Relaxed structures from a DFT study of Sn on Si's site at the 30° Shockley partial in Si (Fd-3m)

They can include metastable forms and reference structures, such as a clean host or a free molecule. Learned potentials proposed many of the starting structures, and made any amorphous part.

The defect in the dipole's cell (Si575Sn, charge +2), relaxed in r2SCAN:
576
Lattice="20.5541 -18.8822 0.9265 19.5229 18.8822 -0.7957 0 0 15.3992" pbc="T T T"
Si 11.996 9.01 -0.308
Si 27.565 9.827 -0.266
Si 16.495 5.888 -0.151
Si 25.379 6.675 -0.176
Si 25.359 9.024 -0.186
Si 14.231 9.804 -0.199
Si 14.258 12.172 -0.176
Si 16.547 3.531 -0.085
Si 23.225 3.532 -0.073
Si 23.169 5.886 -0.126
Si 18.721 6.666 -0.124
Si 18.703 9.025 -0.139
Si 20.926 9.806 -0.136
Si 20.936 12.164 -0.106
Si 16.5 12.948 -0.114
Si 23.154 12.951 -0.135
Si 23.192 15.308 -0.064
Si 21.016 2.743 -0.048
Si 16.579 15.309 -0.024
Si 18.812 16.107 -0.011
Si 12.375 -0.409 0.14
Si 18.912 -0.396 0.081
Si 14.549 0.389 0.067
Si 21.118 0.388 0.06
Si 12.419 -2.776 0.265
Si 25.732 -2.745 0.263
Si 28.086 -6.662 0.404
Si 10.286 -6.032 0.435
Si 10.28 -3.724 0.435
Si 30.32 -5.838 0.504
Si 30.326 -3.442 0.472
Si 8.045 -6.723 0.553
Si 5.875 -2.771 0.669
Si 32.602 -2.71 0.834
Si 5.951 -0.391 0.846
Si 3.785 0.413 0.942
Si 39.556 -0.407 1.072
Si 37.366 0.4 1.13
Si 4.064 2.766 1.167
Si 6.332 3.531 1.243
Si 32.824 -0.37 1.287
Si 6.378 5.896 1.321
Si 33.116 3.616 1.442
Si 33.133 5.953 1.486
Si 8.626 6.647 1.52
Si 28.699 6.721 1.61
Si 28.685 9.059 1.631
Si 10.875 9.838 1.58
Si 9.184 -0.622 1.715
Si 10.948 2.693 1.681
Si 30.907 2.878 1.655
Si 13.135 5.873 1.684
Si 26.5 5.909 1.74
Si 15.354 9.029 1.739
Si 24.249 9.803 1.747
Si 13.172 3.511 1.764
Si 26.542 3.558 1.794
Si 19.838 5.883 1.81
Si 15.364 6.666 1.76
Si 22.056 6.665 1.799
Si 22.034 9.019 1.786
Si 17.586 9.806 1.784
Si 17.604 12.167 1.815
Si 24.251 12.152 1.773
Si 19.833 12.952 1.827
Si 28.831 -0.374 1.941
Si 24.477 0.394 1.938
Si 17.675 2.745 1.862
Si 24.346 2.749 1.853
Si 19.893 3.527 1.866
Si 19.893 15.311 1.908
Si 22.114 16.108 1.884
Si 15.593 -0.4 2.04
Si 22.27 -0.397 1.976
Si 11.244 0.369 2.039
Si 17.799 0.391 2.002
Si 17.967 -16.112 2.105
Si 20.191 -15.318 2.082
Si 20.168 -3.534 2.114
Si 15.722 -2.754 2.126
Si 22.383 -2.752 2.122
Si 20.242 -12.959 2.157
Si 15.822 -12.155 2.209
Si 22.471 -12.178 2.171
Si 15.822 -9.805 2.233
Si 22.488 -9.817 2.199
Si 18.038 -9.026 2.195
Si 24.72 -9.04 2.245
Si 18.015 -6.671 2.181
Si 24.708 -6.677 2.222
Si 13.569 -5.904 2.243
Si 20.232 -5.89 2.17
Si 13.522 -3.55 2.192
Si 26.898 -3.526 2.218
Si 11.386 -9.062 2.349
Si 26.939 -5.89 2.301
Si 9.168 -2.881 2.327
Si 29.124 -2.702 2.315
Si 30.892 0.618 2.266
Si 29.2 -9.853 2.403
Si 11.372 -6.724 2.371
Si 31.448 -6.661 2.462
Si 6.939 -5.955 2.497
Si 6.96 -3.616 2.545
Si 33.696 -5.905 2.663
Si 33.743 -3.539 2.744
Si 7.255 0.368 2.696
Si 36.012 -2.773 2.819
Si 2.716 -0.405 2.86
Si 0.525 0.401 2.917
Si 36.29 -0.418 3.043
Si 34.123 0.385 3.141
Si 7.477 2.707 3.152
Si 34.199 2.766 3.317
Si 32.026 6.721 3.429
Si 9.746 3.433 3.537
Si 29.792 3.721 3.546
Si 9.751 5.824 3.478
Si 29.786 6.029 3.546
Si 11.99 9.029 3.533
Si 11.986 6.648 3.579
Si 27.58 9.814 3.584
Si 14.316 2.731 3.728
Si 27.651 2.775 3.714
Si 16.491 5.884 3.7
Si 23.178 5.887 3.722
Si 18.717 6.663 3.727
Si 25.387 6.686 3.67
Si 18.703 9.022 3.71
Si 25.363 9.034 3.663
Si 14.227 9.814 3.651
Si 20.927 9.806 3.713
Si 14.248 12.184 3.677
Si 20.943 12.165 3.741
Si 16.49 12.954 3.74
Si 23.164 12.951 3.713
Si 27.696 0.406 3.835
Si 21.022 2.745 3.8
Si 16.54 3.525 3.767
Si 23.23 3.532 3.774
Si 16.546 15.315 3.822
Si 23.22 15.31 3.78
Si 18.785 16.107 3.839
Si 18.951 -0.394 3.917
Si 25.524 -0.397 3.909
Si 14.438 0.383 3.949
Si 21.156 0.391 3.896
Si 21.277 -16.113 4.003
Si 16.882 -15.312 4.049
Si 23.517 -15.32 4.023
Si 19.046 -2.749 4.026
Si 12.223 -0.428 4.048
Si 16.918 -12.955 4.118
Si 23.578 -12.96 4.1
Si 19.138 -12.171 4.089
Si 19.146 -9.813 4.117
Si 21.37 -9.034 4.12
Si 21.35 -6.675 4.104
Si 16.902 -5.892 4.106
Si 23.575 -5.898 4.131
Si 16.84 -3.538 4.052
Si 23.52 -3.54 4.063
Si 12.412 -2.773 4.123
Si 25.741 -2.745 4.103
Si 25.819 -12.187 4.163
Si 12.506 -9.83 4.247
Si 25.844 -9.819 4.183
Si 14.712 -9.027 4.167
Si 14.691 -6.677 4.157
Si 28.084 -9.04 4.3
Si 28.091 -6.66 4.251
Si 10.242 -5.911 4.292
Si 30.329 -5.842 4.35
Si 10.221 -3.551 4.299
Si 30.343 -3.453 4.281
Si 8.043 -6.722 4.406
Si 5.919 -2.79 4.51
Si 6.131 -0.428 4.633
Si 32.626 -2.734 4.664
Si 3.923 0.394 4.745
Si 30.934 0.615 4.723
Si 32.984 -0.404 5.037
Si 39.49 -0.407 4.959
Si 37.295 0.398 5.029
Si 4.085 2.757 5.006
Si 6.346 3.521 5.076
Si 6.386 5.889 5.161
Si 33.132 3.615 5.259
Si 33.139 5.953 5.33
Si 30.931 2.867 5.378
Si 8.631 6.646 5.365
Si 10.873 9.839 5.431
Si 10.919 2.68 5.545
Si 13.126 5.862 5.529
Si 28.696 6.725 5.509
Si 28.685 9.062 5.506
Si 13.157 3.496 5.614
Si 26.536 3.562 5.631
Si 26.494 5.912 5.591
Si 15.357 6.659 5.609
Si 22.058 6.665 5.646
Si 15.352 9.024 5.585
Si 22.033 9.019 5.635
Si 17.586 9.802 5.631
Si 24.248 9.8 5.599
Si 24.246 12.149 5.629
Si 28.983 -0.354 5.687
Si 17.68 2.746 5.709
Si 24.341 2.75 5.708
Si 19.897 3.528 5.715
Si 19.841 5.884 5.658
Si 17.608 12.163 5.658
Si 19.837 12.95 5.672
Si 19.902 15.31 5.74
Si 22.125 16.109 5.718
Si 15.629 -0.4 5.847
Si 17.826 0.393 5.824
Si 24.438 0.395 5.827
Si 20.18 -15.317 5.938
Si 22.241 -0.399 5.851
Si 17.954 -16.115 5.963
Si 20.237 -12.958 6.009
Si 22.467 -12.174 6.023
Si 22.488 -9.813 6.049
Si 18.038 -9.026 6.046
Si 18.012 -6.671 6.035
Si 20.23 -5.892 6.022
Si 13.529 -3.554 6.042
Si 20.164 -3.536 5.961
Si 15.727 -2.754 5.971
Si 22.377 -2.753 5.962
Si 11.087 0.349 5.987
Si 15.826 -12.153 6.054
Si 15.822 -9.803 6.083
Si 24.722 -9.034 6.096
Si 24.714 -6.67 6.07
Si 13.574 -5.906 6.086
Si 26.948 -5.879 6.145
Si 26.913 -3.511 6.059
Si 29.152 -2.69 6.114
Si 11.386 -9.063 6.175
Si 11.376 -6.726 6.173
Si 29.201 -9.854 6.251
Si 31.442 -6.658 6.319
Si 9.141 -2.871 6.305
Si 6.933 -5.957 6.352
Si 6.941 -3.619 6.425
Si 33.687 -5.898 6.524
Si 33.728 -3.529 6.612
Si 7.088 0.396 6.648
Si 35.992 -2.764 6.679
Si 2.779 -0.404 6.655
Si 0.585 0.401 6.723
Si 36.15 -0.4 6.94
Si 9.139 -0.619 6.959
Si 7.447 2.723 7.021
Si 33.941 0.422 7.052
Si 34.157 2.784 7.173
Si 9.744 5.827 7.331
Si 32.029 6.721 7.274
Si 9.73 3.44 7.393
Si 29.852 3.547 7.384
Si 29.83 5.908 7.389
Si 11.985 6.636 7.424
Si 11.997 9.01 7.37
Si 27.565 9.827 7.435
Si 27.652 2.787 7.546
Si 16.495 5.889 7.548
Si 25.38 6.674 7.524
Si 25.359 9.024 7.515
Si 14.23 9.807 7.498
Si 14.256 12.177 7.521
Si 27.832 0.45 7.608
Si 14.327 2.736 7.574
Si 16.547 3.531 7.615
Si 23.225 3.532 7.626
Si 23.169 5.886 7.574
Si 18.721 6.666 7.576
Si 18.702 9.025 7.561
Si 20.926 9.806 7.564
Si 20.936 12.164 7.593
Si 16.5 12.95 7.581
Si 23.154 12.951 7.565
Si 16.579 15.311 7.649
Si 23.193 15.308 7.635
Si 25.628 -0.39 7.723
Si 21.016 2.743 7.652
Si 18.813 16.107 7.674
Si 21.291 -16.113 7.844
Si 12.375 -0.409 7.84
Si 18.912 -0.396 7.78
Si 14.549 0.389 7.767
Si 21.118 0.388 7.759
Si 16.859 -15.316 7.903
Si 23.529 -15.323 7.862
Si 23.584 -12.963 7.943
Si 19.131 -12.174 7.94
Si 16.837 -3.536 7.905
Si 23.509 -3.536 7.9
Si 19.046 -2.751 7.878
Si 25.726 -2.745 7.931
Si 16.909 -12.957 7.969
Si 25.825 -12.194 8.007
Si 19.146 -9.815 7.967
Si 25.845 -9.824 8.031
Si 14.707 -9.031 8.018
Si 21.369 -9.034 7.97
Si 14.681 -6.68 8.01
Si 21.354 -6.675 7.953
Si 16.893 -5.891 7.958
Si 23.579 -5.895 7.979
Si 12.419 -2.776 7.966
Si 12.492 -9.815 8.096
Si 28.084 -9.044 8.149
Si 28.086 -6.662 8.099
Si 10.286 -6.032 8.135
Si 10.28 -3.724 8.136
Si 30.326 -3.441 8.104
Si 30.319 -5.838 8.205
Si 8.045 -6.723 8.254
Si 5.875 -2.771 8.369
Si 32.598 -2.713 8.54
Si 5.951 -0.391 8.545
Si 3.785 0.412 8.641
Si 39.554 -0.407 8.766
Si 37.363 0.401 8.822
Si 4.064 2.764 8.866
Si 6.331 3.529 8.942
Si 32.821 -0.373 8.992
Si 6.377 5.892 9.02
Si 33.114 3.616 9.136
Si 33.132 5.954 9.183
Si 8.625 6.644 9.218
Si 28.7 6.719 9.311
Si 28.686 9.057 9.332
Si 10.884 9.812 9.265
Si 9.184 -0.622 9.415
Si 10.948 2.694 9.38
Si 30.907 2.873 9.357
Si 13.134 5.876 9.379
Si 26.503 5.901 9.438
Si 15.354 9.029 9.436
Si 24.25 9.802 9.448
Si 13.172 3.514 9.462
Si 26.548 3.547 9.488
Si 19.838 5.883 9.51
Si 15.364 6.666 9.458
Si 22.056 6.664 9.499
Si 22.034 9.019 9.486
Si 17.585 9.808 9.482
Si 17.604 12.169 9.512
Si 24.25 12.151 9.473
Si 19.833 12.953 9.525
Si 28.806 -0.326 9.609
Si 24.478 0.394 9.636
Si 17.676 2.745 9.562
Si 24.348 2.748 9.551
Si 19.895 3.526 9.567
Si 19.889 15.312 9.601
Si 22.111 16.108 9.581
Si 15.594 -0.399 9.741
Si 22.272 -0.398 9.674
Si 11.244 0.369 9.738
Si 17.8 0.391 9.702
Si 17.966 -16.112 9.801
Si 20.19 -15.318 9.78
Si 20.176 -3.533 9.812
Si 15.723 -2.753 9.828
Si 22.394 -2.753 9.815
Si 20.242 -12.96 9.855
Si 15.822 -12.155 9.908
Si 22.471 -12.179 9.87
Si 15.822 -9.805 9.932
Si 22.486 -9.818 9.898
Si 18.039 -9.025 9.894
Si 24.718 -9.043 9.944
Si 18.016 -6.671 9.88
Si 24.708 -6.679 9.921
Si 13.569 -5.904 9.943
Si 20.234 -5.89 9.87
Si 13.523 -3.55 9.892
Si 26.855 -3.528 9.888
Si 29.03 -2.645 9.851
Si 11.386 -9.063 10.05
Si 26.94 -5.894 9.997
Si 9.167 -2.881 10.027
Si 30.889 0.611 9.97
Si 29.199 -9.857 10.101
Si 11.372 -6.724 10.071
Si 31.463 -6.699 10.144
Si 6.939 -5.954 10.197
Si 6.958 -3.616 10.245
Si 33.701 -5.907 10.367
Si 33.788 -3.537 10.432
Si 7.254 0.368 10.396
Si 36.044 -2.774 10.502
Si 2.716 -0.405 10.558
Si 0.523 0.399 10.613
Si 36.296 -0.417 10.739
Si 34.135 0.406 10.829
Si 7.477 2.706 10.852
Si 34.205 2.78 11.01
Si 32.027 6.719 11.128
Si 9.746 3.433 11.237
Si 29.794 3.716 11.249
Si 9.751 5.823 11.178
Si 29.787 6.025 11.247
Si 11.992 9.022 11.233
Si 11.987 6.643 11.279
Si 27.58 9.812 11.284
Si 14.315 2.735 11.427
Si 27.652 2.774 11.417
Si 16.49 5.884 11.399
Si 23.179 5.885 11.421
Si 18.716 6.664 11.426
Si 25.39 6.678 11.37
Si 18.702 9.024 11.409
Si 25.365 9.028 11.363
Si 14.229 9.809 11.351
Si 20.926 9.807 11.413
Si 14.254 12.179 11.377
Si 20.942 12.167 11.441
Si 16.494 12.953 11.44
Si 23.163 12.952 11.412
Si 27.696 0.406 11.542
Si 21.024 2.744 11.5
Si 16.541 3.525 11.467
Si 23.234 3.53 11.475
Si 16.554 15.315 11.522
Si 23.215 15.311 11.48
Si 18.79 16.106 11.538
Si 18.954 -0.394 11.618
Si 25.523 -0.394 11.61
Si 14.437 0.385 11.649
Si 21.16 0.389 11.597
Si 21.275 -16.116 11.702
Si 16.888 -15.307 11.747
Si 23.514 -15.326 11.722
Si 19.055 -2.749 11.726
Si 12.223 -0.427 11.747
Si 16.921 -12.951 11.817
Si 23.573 -12.967 11.799
Si 19.14 -12.169 11.788
Si 19.148 -9.811 11.817
Si 21.372 -9.032 11.82
Si 21.353 -6.674 11.803
Si 16.903 -5.892 11.806
Si 23.579 -5.897 11.831
Si 16.846 -3.538 11.752
Si 23.524 -3.539 11.764
Si 12.412 -2.773 11.823
Si 25.744 -2.741 11.803
Si 25.812 -12.2 11.862
Si 12.507 -9.831 11.946
Si 25.831 -9.837 11.883
Si 14.713 -9.027 11.866
Si 14.692 -6.677 11.857
Sn 30.359 -3.439 11.947
Si 28.066 -9.07 12.001
Si 28.07 -6.7 11.951
Si 10.242 -5.912 11.992
Si 10.221 -3.552 11.999
Si 8.043 -6.723 12.106
Si 30.33 -6.008 12.054
Si 5.916 -2.789 12.21
Si 6.131 -0.428 12.333
Si 32.799 -2.681 12.387
Si 3.922 0.393 12.444
Si 30.94 0.598 12.43
Si 33.026 -0.359 12.745
Si 39.493 -0.407 12.659
Si 37.299 0.399 12.728
Si 4.084 2.756 12.706
Si 6.346 3.518 12.777
Si 6.384 5.885 12.862
Si 33.134 3.613 12.96
Si 33.139 5.951 13.03
Si 30.933 2.857 13.079
Si 8.63 6.64 13.066
Si 10.88 9.812 13.145
Si 10.919 2.68 13.245
Si 13.124 5.865 13.234
Si 28.696 6.723 13.208
Si 28.686 9.061 13.205
Si 13.156 3.498 13.316
Si 26.54 3.554 13.34
Si 26.497 5.906 13.294
Si 15.357 6.658 13.309
Si 22.058 6.664 13.344
Si 15.352 9.022 13.286
Si 22.033 9.019 13.334
Si 17.585 9.803 13.331
Si 24.249 9.799 13.297
Si 24.246 12.149 13.327
Si 28.974 -0.334 13.416
Si 17.681 2.746 13.408
Si 24.343 2.749 13.41
Si 19.898 3.527 13.413
Si 19.841 5.884 13.356
Si 17.609 12.164 13.36
Si 19.837 12.951 13.373
Si 19.897 15.31 13.446
Si 22.122 16.109 13.421
Si 15.63 -0.4 13.546
Si 17.827 0.393 13.523
Si 24.443 0.394 13.532
Si 20.182 -15.318 13.638
Si 22.245 -0.399 13.554
Si 17.956 -16.113 13.662
Si 20.238 -12.958 13.709
Si 22.467 -12.174 13.723
Si 22.488 -9.812 13.75
Si 18.039 -9.025 13.746
Si 18.014 -6.671 13.734
Si 20.232 -5.891 13.722
Si 13.531 -3.554 13.74
Si 20.173 -3.535 13.663
Si 15.729 -2.754 13.668
Si 22.388 -2.753 13.67
Si 11.087 0.349 13.686
Si 15.826 -12.153 13.754
Si 15.823 -9.803 13.783
Si 24.721 -9.035 13.796
Si 24.716 -6.669 13.771
Si 13.575 -5.907 13.785
Si 26.952 -5.881 13.848
Si 26.887 -3.51 13.781
Si 11.386 -9.065 13.875
Si 11.376 -6.728 13.872
Si 29.199 -9.862 13.953
Si 31.454 -6.698 14.038
Si 9.141 -2.871 14.004
Si 29.078 -2.636 13.959
Si 6.932 -5.957 14.051
Si 6.94 -3.619 14.124
Si 33.694 -5.907 14.223
Si 33.777 -3.538 14.34
Si 7.087 0.396 14.348
Si 36.024 -2.767 14.397
Si 2.779 -0.404 14.356
Si 0.585 0.401 14.425
Si 36.164 -0.4 14.644
Si 9.139 -0.619 14.659
Si 7.447 2.723 14.722
Si 33.964 0.442 14.764
Si 34.166 2.799 14.879
Si 9.744 5.825 15.033
Si 32.03 6.719 14.975
Si 9.73 3.439 15.094
Si 29.851 3.547 15.082
Si 29.83 5.908 15.089
Si 11.985 6.635 15.135
Si 27.84 0.447 15.344
Si 14.328 2.735 15.274
Si 27.653 2.787 15.266
Si 25.634 -0.392 15.431
Si 21.291 -16.114 15.545
Si 16.867 -15.31 15.604
Si 23.529 -15.323 15.562
Si 23.583 -12.962 15.643
Si 19.134 -12.171 15.64
Si 16.838 -3.536 15.603
Si 23.513 -3.534 15.619
Si 19.047 -2.751 15.577
Si 16.912 -12.953 15.669
Si 25.825 -12.194 15.707
Si 19.147 -9.813 15.667
Si 25.845 -9.824 15.731
Si 14.707 -9.031 15.717
Si 21.371 -9.032 15.671
Si 14.681 -6.68 15.709
Si 21.355 -6.673 15.653
Si 16.893 -5.891 15.657
Si 23.58 -5.893 15.68
Si 12.492 -9.816 15.796
Si 28.083 -9.044 15.849
